Relaxed structures from a DFT study of a free-standing (-101) film of 8 cation layers cut from monoclinic (P21/c) Hf0.5Zr0.5O2; Hf and Zr in alternate planes, at +1.5% biaxial strain, bare

They can include metastable forms, forms that only their symmetry keeps from distorting, and reference structures, such as a clean host or a free molecule. Many lattices were held, and may come from another functional. Learned potentials proposed many of the starting structures, and made any amorphous part.

A bulk crystal (Hf0.5Zr0.5O2), relaxed in r2SCAN+rVV10 with the lattice of the film's plane held:
{"group": "P2_1", "cell": {"a": 5.071, "b": 5.287, "c": 5.266, "beta": 97.35}, "sites": [["Hf", "2a", 0.2766, 0.0415, 0.9607], ["O", "2a", 0.0748, 0.3439, 0.0836], ["O", "2a", 0.0808, 0.1508, 0.5859], ["O", "2a", 0.4468, 0.7617, 0.2281], ["O", "2a", 0.4484, 0.7417, 0.7323], ["Zr", "2a", 0.2759, 0.4604, 0.4611]]}

A film (8 Hf, 32 O and 8 Zr atoms), relaxed in r2SCAN+rVV10:
48
Lattice="5.2869 0 0 0 6.8271 0 0 0 28.8" pbc="T T F"
O 5.228 2.717 7.01
O 1.298 5.893 7.585
Hf 0.202 0.949 7.93
O 4.096 6.203 7.883
Zr 0 4.436 8.03
O 2.079 1.227 8.633
Zr 2.555 5.988 9.326
O 1.462 3.987 9.439
O 4.769 1.717 9.549
O 3.959 4.294 9.649
Hf 2.863 2.44 10.037
O 0.643 6.16 10.383
O 3.158 0.354 10.866
Hf 0.227 4.243 11.32
O 1.303 2.296 11.43
Zr 5.07 0.719 11.674
O 4.028 2.76 11.785
O 1.889 4.516 12.437
O 4.555 5.528 12.527
O 1.351 0.49 13.292
Zr 2.448 2.465 13.265
O 3.916 0.932 13.591
Hf 2.84 5.836 13.683
O 0.708 2.71 14.34
O 3.353 3.837 14.459
Hf 0.197 0.711 15.117
O 1.273 5.615 15.209
Zr 5.092 4.082 15.535
O 3.994 6.058 15.508
O 1.911 1.021 16.273
O 4.534 2.032 16.364
O 1.384 3.788 17.016
Zr 2.427 5.828 17.126
O 3.946 4.252 17.37
Hf 2.871 2.304 17.48
O 0.514 6.195 17.932
O 3.286 0.388 18.418
Hf 0.218 4.108 18.763
O 1.316 2.254 19.151
O 2.124 4.832 19.252
O 4.105 2.562 19.361
Zr 5.198 0.561 19.474
O 4.723 5.322 20.167
Zr 2.643 2.112 20.77
O 1.452 0.345 20.917
Hf 2.846 5.6 20.87
O 3.941 0.655 21.214
O 2.587 3.832 21.79

A film (8 Hf, 32 O and 8 Zr atoms), relaxed in r2SCAN+rVV10:
48
Lattice="5.2869 0 0 0 6.8271 0 0 0 28.8" pbc="T T F"
O 2.725 4.556 7.019
O 1.341 0.844 7.578
O 3.837 1.153 7.882
Zr 2.447 2.751 7.904
Hf 2.649 6.249 8.051
O 0.534 2.987 8.614
Hf 0.098 0.942 9.305
O 1.186 5.788 9.423
O 3.122 3.508 9.554
O 3.975 6.106 9.646
Zr 5.061 4.218 10.02
O 1.951 1.143 10.394
O 4.717 2.096 10.843
Zr 2.403 6.026 11.332
O 1.326 4.049 11.435
Hf 2.851 2.503 11.668
O 3.892 4.515 11.785
O 0.701 6.26 12.424
O 3.32 0.51 12.54
O 1.285 2.287 13.28
Hf 0.184 4.245 13.253
O 4.008 2.731 13.582
Zr 5.078 0.79 13.679
O 1.881 4.519 14.355
O 4.526 5.586 14.446
Zr 2.435 2.488 15.121
O 1.364 0.547 15.218
O 3.929 0.991 15.52
Hf 2.827 5.859 15.548
O 0.678 2.767 16.26
O 3.347 3.844 16.375
O 1.251 5.59 17.015
Hf 0.209 0.775 17.132
O 3.971 6.056 17.365
Zr 5.048 4.08 17.467
O 2.075 1.182 17.959
O 4.596 2.136 18.407
Zr 2.419 5.888 18.781
O 1.334 3.999 19.155
O 0.479 6.597 19.245
O 3.832 4.318 19.376
Hf 2.743 2.337 19.495
O 3.18 0.292 20.186
Hf 0.008 3.858 20.749
Zr 5.093 0.53 20.896
O 1.195 2.127 20.917
O 3.986 2.436 21.222
O 0.085 5.552 21.781
